Relaxed surfaces of Na3CdO4 (R3m)

Miller indices refer to the conventional cell with roughly a = 3.6 Å, c = 52.7 Å. A slab's termination, or an adsorbate's site, needn't be the most stable one. Unless it was free, the lattice is the bulk crystal's, which may come from another functional.

A (0001) slab (4 Cd, 12 Na and 16 O atoms), relaxed in r2SCAN+rVV10 with the first 14 atoms held:
32
Lattice="3.6107 0 0 0 6.2539 0 0 0 31.1586" pbc="T T F"
Na 0 2.085 12.586
Na 1.805 5.212 12.586
O 1.805 1.042 13.897
O 0 4.169 13.897
Na 0 0 14.649
Na 1.805 3.127 14.649
O 1.805 1.042 15.447
O 0 4.169 15.447
Na 0 2.085 16.73
Na 1.805 5.212 16.73
O 0 0 18.056
O 1.805 3.127 18.056
Na 1.805 1.042 18.814
Na 0 4.169 18.814
Cd 0 0.001 7.514
Cd 1.805 3.128 7.514
O 1.805 1.044 8.032
O 0 4.171 8.032
Cd 1.805 1.043 10.273
Cd 0 4.17 10.273
O 0 0.001 11.068
O 1.805 3.128 11.068
O 3.61 0.001 19.597
O 1.807 3.128 19.597
Na 0.016 2.088 20.95
Na 1.789 5.215 20.95
O 2.022 1.079 22.217
O 3.394 4.206 22.217
O 2.583 1.129 23.537
O 2.833 4.256 23.537
Na 0.991 2.761 23.574
Na 0.814 5.888 23.574

A (0001) slab (4 Cd, 12 Na and 16 O atoms), relaxed in r2SCAN+rVV10 with the first 18 atoms held:
32
Lattice="3.6107 0 0 0 6.2539 0 0 0 32.7212" pbc="T T F"
O 1.805 1.042 12.88
O 0 4.169 12.88
Na 0 2.085 13.639
Na 1.805 5.212 13.639
O 1.805 1.042 14.43
O 0 4.169 14.43
Na 0 0 15.716
Na 1.805 3.127 15.716
O 0 2.085 17.027
O 1.805 5.212 17.027
Na 1.805 1.042 17.841
Na 0 4.169 17.841
O 0 2.085 18.573
O 1.805 5.212 18.573
Cd 0 0 20.135
Cd 1.805 3.127 20.135
O 1.805 1.042 20.848
O 0 4.169 20.848
Na 0 0.069 7.778
O 1.805 5.301 8.608
O 0 1.97 8.836
Na 0 4.06 9.291
Na 1.805 1.115 9.646
O 1.805 5.208 10.145
O 0 2.092 10.376
Na 1.805 3.17 11.566
Na 0 6.22 11.57
Cd 1.805 0.932 22.974
Cd 0 4.233 23.089
O 0 0.05 23.819
O 1.805 3.027 23.873
Na 0 2.04 24.962

A (10-11) slab (8 Cd, 24 Na and 32 O atoms), relaxed in r2SCAN+rVV10 with the first 25 atoms held:
64
Lattice="3.6107 0 0 -1.8054 17.9315 0 0 0 28.5894" pbc="T T F"
Na 0 2.401 11.814
O 1.805 16.82 12.019
Cd 1.805 13.105 12.235
Na 1.805 8.693 12.492
Na 1.805 4.539 12.734
Na 1.805 0.401 12.975
O 0 11.606 13.367
O 0 10.063 13.456
Na 0 6.68 13.653
O 0 3.319 13.849
O 0 1.771 13.939
Cd 1.805 16.103 14.149
O 1.805 13.938 14.275
Na 1.805 10.936 14.45
O 1.805 7.531 14.648
O 1.805 5.983 14.738
Na 1.805 2.583 14.936
O 0 17.002 15.141
Cd 0 13.287 15.357
Na 0 8.875 15.614
Na 0 4.721 15.856
Na 0 0.583 16.097
O 1.805 11.788 16.488
O 1.805 10.245 16.578
Na 1.805 6.862 16.775
Na 0 6.299 7.336
O 1.805 13.472 8.199
O 1.805 7.133 8.324
O 1.805 5.581 8.422
Cd 1.805 15.505 8.541
Cd 0 12.704 9.118
O 0 16.632 9.078
Na 0 8.582 9.349
Na 0 4.293 9.628
Na 0 0.295 9.9
O 1.805 11.312 10.123
O 1.805 9.799 10.314
Na 1.805 6.502 10.475
O 1.805 1.618 10.749
O 1.805 3.134 10.683
O 0 13.706 11.181
Cd 0 15.862 11.184
Na 0 10.727 11.303
O 0 7.333 11.521
O 0 5.787 11.61
O 1.805 3.577 16.99
O 1.805 2.033 17.076
Cd 0 16.359 17.292
O 0 14.138 17.439
Na 0 11.022 17.6
O 0 7.797 17.829
O 0 6.27 18
Na 0 2.789 18.107
O 1.805 17.289 18.109
Cd 1.805 13.378 18.269
Na 1.805 8.939 18.729
Na 1.805 4.995 18.952
Na 1.805 0.675 19.072
O 0 12.102 19.59
O 0 10.557 19.801
O 0 3.711 20.174
O 0 2.154 20.258
Na 1.805 11.431 20.726
Na 1.805 2.953 21.2

A (10-14) slab (8 Cd, 24 Na and 32 O atoms), relaxed in r2SCAN+rVV10 with the first 30 atoms held:
64
Lattice="3.6107 0 0 0 18.3803 0 0 0 28.9617" pbc="T T F"
O 0 6.369 11.643
Na 1.805 9.368 12.015
Na 0 3.052 12.415
O 0 12.387 12.382
Cd 1.805 16.951 12.389
O 0 10.881 12.732
O 1.805 14.839 12.881
Na 1.805 5.315 12.958
O 0 18.006 13.213
Na 0 7.581 13.501
Na 1.805 11.91 13.563
Na 1.805 1.278 13.899
Cd 0 14.381 14.058
O 0 4.302 14.265
O 1.805 8.588 14.336
O 0 2.792 14.616
O 1.805 7.078 14.688
Na 0 10.077 15.06
O 1.805 13.096 15.427
Cd 0 17.661 15.434
Na 1.805 3.761 15.461
O 1.805 11.59 15.778
O 0 15.548 15.926
Na 0 6.024 16.004
O 1.805 0.335 16.259
Na 1.805 8.29 16.546
Na 0 12.62 16.608
Na 0 1.988 16.944
Cd 1.805 15.091 17.103
O 1.805 5.011 17.31
Na 0 6.255 7.371
O 1.805 7.178 8.224
O 1.805 5.657 8.538
O 1.805 10.412 8.533
Na 0 8.879 9.032
Na 0 11.82 9.048
Na 0 4.576 9.919
O 0 13.909 9.896
Cd 0 15.991 9.898
O 1.805 10.616 9.951
O 1.805 17.21 10.187
Na 1.805 6.875 10.418
Na 0 0.658 10.825
O 1.805 3.558 11.145
Cd 1.805 13.394 11.12
O 0 7.869 11.292
O 1.805 2.078 11.474
O 0 9.301 17.445
O 1.805 3.517 17.659
O 0 7.821 17.811
Na 1.805 10.678 18.063
Cd 1.805 0.076 18.488
Na 0 4.445 18.559
O 0 13.733 18.589
O 0 12.217 18.864
Na 1.805 6.775 19.008
O 1.805 16.276 18.959
O 0 1.118 19.132
Na 1.805 13.145 19.808
Na 1.805 2.559 19.907
Cd 0 15.785 19.977
O 0 5.723 20.418
O 0 4.21 20.782
Na 1.805 5.171 21.589

A (0001) slab (6 Cd, 18 Na and 24 O atoms), relaxed in r2SCAN+rVV10 with the first 27 atoms held:
48
Lattice="6.2539 0 0 3.127 5.4161 0 0 0 32.7212" pbc="T T F"
Cd 2.085 0 11.854
Cd 5.212 1.805 11.854
Cd 2.085 3.611 11.854
O 4.169 0 12.694
O 1.042 1.805 12.694
O 4.169 3.611 12.694
Na 0 0 14.148
Na 3.127 1.805 14.148
Na 6.254 3.611 14.148
O 2.085 0 15.46
O 5.212 1.805 15.46
O 2.085 3.611 15.46
Na 4.169 0 16.212
Na 1.042 1.805 16.212
Na 4.169 3.611 16.212
O 2.085 0 17.01
O 5.212 1.805 17.01
O 2.085 3.611 17.01
Na 0 0 18.293
Na 3.127 1.805 18.293
Na 6.254 3.611 18.293
O 4.169 0 19.618
O 1.042 1.805 19.618
O 4.169 3.611 19.618
Na 2.085 0 20.377
Na 5.212 1.805 20.377
Na 2.085 3.611 20.377
O 0 0.001 8.014
Cd 4.371 0 9.031
Cd 0.942 1.631 9.031
Cd 4.069 3.786 9.031
O 2.367 0.001 9.709
O 5.071 2.05 9.709
O 1.944 3.367 9.709
O 4.163 0.011 21.142
O 1.036 1.794 21.142
O 4.182 3.611 21.142
Na 3.072 1.902 22.555
Na 6.365 3.611 22.555
Na 3.072 5.32 22.554
O 2.085 0 23.78
O 5.212 1.806 23.78
O 2.085 3.611 23.787
Na 1.126 1.951 24.867
Na 4.002 3.611 24.867
Na 7.38 5.272 24.867
O 2.085 0 25.205
O 5.212 1.806 25.205
